Relaxed structures: F-43m AlSb(110) on Fm-3m CdF2(110)

3 cells of AlSb(110) on 4 of CdF2(110), with [1-1-2] along [1-10]; the film is strained by +0.7% and +0.7% in the plane and −0.4% along its normal. The learned potential PET-MAD placed the film on the substrate, for up to three pairs of terminations. DFT then relaxed up to 6 Å on each side of the interface, with the rest of the substrate held and the rest of the film rigid, and the same atoms of each slab alone.

The interface (33 Al, 40 Cd, 80 F and 33 Sb atoms), relaxed in r2SCAN+rVV10:
186
Lattice="7.6063 0 0 0 10.7569 0 0 0 56" pbc="T T F"
F 0.003 1.417 7.13
F 3.806 1.417 7.13
F 3.801 3.964 7.123
F 7.604 3.964 7.123
F 0.003 6.795 7.13
F 3.806 6.795 7.13
F 3.801 9.342 7.123
F 7.604 9.342 7.123
Cd 1.903 2.69 7.32
Cd 5.706 2.69 7.32
Cd 1.903 8.069 7.32
Cd 5.706 8.069 7.32
Cd 3.802 -0.001 8.97
Cd 7.606 -0.001 8.97
Cd 3.802 5.378 8.97
Cd 7.606 5.378 8.97
F 1.902 1.318 9.102
F 5.705 1.318 9.102
F 1.9 4.059 9.106
F 5.703 4.059 9.106
F 1.902 6.697 9.102
F 5.705 6.697 9.102
F 1.9 9.437 9.106
F 5.703 9.437 9.106
F 3.802 1.342 10.951
F 7.605 1.342 10.951
Cd 1.901 2.689 10.986
Cd 5.704 2.689 10.986
F 3.801 4.034 10.951
F 7.604 4.034 10.951
F 3.802 6.721 10.951
F 7.605 6.721 10.951
Cd 1.901 8.067 10.986
Cd 5.704 8.067 10.986
F 3.801 9.412 10.951
F 7.604 9.412 10.951
Cd 0 0 12.852
Cd 3.803 0 12.852
F 1.902 1.345 12.852
F 5.705 1.345 12.852
F 1.902 4.034 12.852
F 5.705 4.034 12.852
Cd 0 5.379 12.852
Cd 3.803 5.379 12.852
F 1.902 6.723 12.852
F 5.705 6.723 12.852
F 1.902 9.412 12.852
F 5.705 9.412 12.852
F 0 1.345 14.753
F 3.803 1.345 14.753
Cd 1.902 2.689 14.753
Cd 5.705 2.689 14.753
F 0 4.034 14.753
F 3.803 4.034 14.753
F 0 6.723 14.753
F 3.803 6.723 14.753
Cd 1.902 8.068 14.753
Cd 5.705 8.068 14.753
F 0 9.412 14.753
F 3.803 9.412 14.753
Cd 0 0 16.655
Cd 3.803 0 16.655
F 1.902 1.345 16.655
F 5.705 1.345 16.655
F 1.902 4.034 16.655
F 5.705 4.034 16.655
Cd 0 5.379 16.655
Cd 3.803 5.379 16.655
F 1.902 6.723 16.655
F 5.705 6.723 16.655
F 1.902 9.412 16.655
F 5.705 9.412 16.655
F 0 1.345 18.557
F 3.803 1.345 18.557
Cd 1.902 2.689 18.557
Cd 5.705 2.689 18.557
F 0 4.034 18.557
F 3.803 4.034 18.557
F 0 6.723 18.557
F 3.803 6.723 18.557
Cd 1.902 8.068 18.557
Cd 5.705 8.068 18.557
F 0 9.412 18.557
F 3.803 9.412 18.557
F 1.941 1.375 20.399
F 5.658 1.369 20.426
F 5.644 4.087 20.434
Cd 7.604 5.367 20.437
F 5.694 9.431 20.418
Cd 0.026 10.698 20.395
Cd 3.807 0.01 20.48
F 1.959 4.093 20.464
Cd 3.795 5.462 20.494
F 5.824 6.751 20.539
F 1.968 9.418 20.451
F 1.759 6.767 20.599
F 0.023 1.378 22.086
Cd 5.679 2.747 22.243
F 0.034 9.146 22.174
Cd 1.928 2.745 22.266
F 7.561 4.146 22.334
F 3.814 6.904 22.265
F 3.723 1.416 22.396
Cd 5.712 8.14 22.449
F 3.914 9.509 22.41
Cd 1.99 8.202 22.546
F 3.854 4.157 22.552
F 6.086 6.193 23.514
F 1.745 6.144 23.665
F 1.881 10.063 23.851
Cd 7.566 0.297 24
F 5.776 1.676 24.087
F 1.128 2.614 24.238
Cd 3.979 5.742 24.222
F 5.897 9.588 24.168
Cd 4.03 0.104 24.366
Cd 0.199 4.758 24.601
F 2.798 4.35 25.532
F 4.723 7.418 25.598
F 7.489 0.733 26.097
Sb 0.815 8.041 26.603
Sb 6.054 4.508 26.782
Sb 3.341 0.896 26.902
Al 3.505 3.546 26.919
Al 5.882 7.203 26.904
Al 0.87 10.636 27.226
Al 2.007 7.243 28.883
Al 4.677 0.007 29.045
Al 7.279 3.585 29.023
Sb 2.179 4.548 29.019
Sb 4.569 8.099 29.041
Sb 7.169 0.926 29.252
Sb 3.387 0.933 31.207
Al 3.409 3.62 31.212
Sb 5.945 4.521 31.173
Al 5.896 7.207 31.191
Sb 0.839 8.062 31.178
Al 0.893 10.733 31.305
Al 4.656 0.025 33.379
Sb 7.182 0.926 33.379
Al 7.191 3.611 33.379
Sb 2.111 4.512 33.379
Al 2.12 7.196 33.379
Sb 4.647 8.098 33.379
Al 0.853 0.025 35.55
Sb 3.379 0.926 35.55
Al 3.388 3.611 35.55
Sb 5.914 4.512 35.55
Al 5.923 7.196 35.55
Sb 0.843 8.098 35.55
Al 4.656 0.025 37.721
Sb 7.182 0.926 37.722
Al 7.191 3.611 37.721
Sb 2.111 4.512 37.722
Al 2.12 7.196 37.721
Sb 4.647 8.098 37.722
Al 0.853 0.025 39.893
Sb 3.379 0.926 39.893
Al 3.388 3.611 39.893
Sb 5.914 4.512 39.893
Al 5.923 7.196 39.893
Sb 0.843 8.098 39.893
Al 4.656 0.025 42.064
Sb 7.182 0.926 42.065
Al 7.191 3.611 42.064
Sb 2.111 4.512 42.065
Al 2.12 7.196 42.064
Sb 4.647 8.098 42.065
Al 0.865 0.017 44.218
Al 3.4 3.602 44.218
Al 5.936 7.188 44.218
Sb 3.4 0.915 44.253
Sb 5.935 4.5 44.253
Sb 0.864 8.086 44.253
Sb 7.16 0.939 46.371
Sb 2.089 4.525 46.371
Sb 4.624 8.111 46.371
Al 4.63 0.04 46.492
Al 7.166 3.626 46.492
Al 2.095 7.212 46.492
Al 3.768 3.328 48.014
Al 6.303 6.914 48.014
Al 1.232 10.5 48.014
Sb 3.523 0.814 48.802
Sb 6.058 4.399 48.802
Sb 0.988 7.985 48.802

The strained slab of F-43m AlSb(110) alone (33 Al and 33 Sb atoms), relaxed in r2SCAN+rVV10:
66
Lattice="7.6063 0 0 0 10.7569 0 0 0 35.84" pbc="T T F"
Sb 3.551 0.801 6.842
Sb 6.085 4.389 6.842
Sb 1.015 7.974 6.841
Al 3.795 3.317 7.628
Al 6.33 6.904 7.627
Al 1.261 10.489 7.627
Al 4.656 0.03 9.153
Al 7.192 3.617 9.152
Al 2.121 7.203 9.153
Sb 7.186 0.931 9.271
Sb 2.116 4.516 9.271
Sb 4.652 8.1 9.272
Al 0.891 0.007 11.423
Sb 3.424 0.905 11.39
Al 3.427 3.592 11.424
Sb 5.96 4.492 11.39
Al 5.963 7.178 11.424
Sb 0.889 8.077 11.39
Al 4.682 0.016 13.576
Sb 7.208 0.917 13.576
Al 7.217 3.601 13.576
Sb 2.137 4.503 13.576
Al 2.146 7.187 13.576
Sb 4.672 8.089 13.576
Al 0.878 0.016 15.747
Sb 3.405 0.917 15.747
Al 3.414 3.601 15.747
Sb 5.94 4.503 15.747
Al 5.949 7.187 15.747
Sb 0.869 8.089 15.747
Al 4.682 0.016 17.918
Sb 7.208 0.917 17.919
Al 7.217 3.601 17.918
Sb 2.137 4.503 17.919
Al 2.146 7.187 17.918
Sb 4.672 8.089 17.919
Al 0.878 0.016 20.09
Sb 3.405 0.917 20.09
Al 3.414 3.601 20.09
Sb 5.94 4.503 20.09
Al 5.949 7.187 20.09
Sb 0.869 8.089 20.09
Al 4.682 0.016 22.261
Sb 7.208 0.917 22.261
Al 7.217 3.601 22.261
Sb 2.137 4.503 22.261
Al 2.146 7.187 22.261
Sb 4.672 8.089 22.261
Al 0.891 0.007 24.415
Sb 3.426 0.905 24.45
Al 3.426 3.593 24.415
Sb 5.961 4.491 24.45
Al 5.962 7.179 24.415
Sb 0.89 8.077 24.45
Sb 7.185 0.93 26.567
Sb 2.115 4.516 26.567
Sb 4.65 8.102 26.567
Al 4.656 0.031 26.689
Al 7.191 3.617 26.689
Al 2.12 7.202 26.689
Al 3.794 3.319 28.211
Al 6.329 6.905 28.211
Al 1.258 10.491 28.211
Sb 3.549 0.804 28.998
Sb 6.084 4.39 28.998
Sb 1.013 7.976 28.998
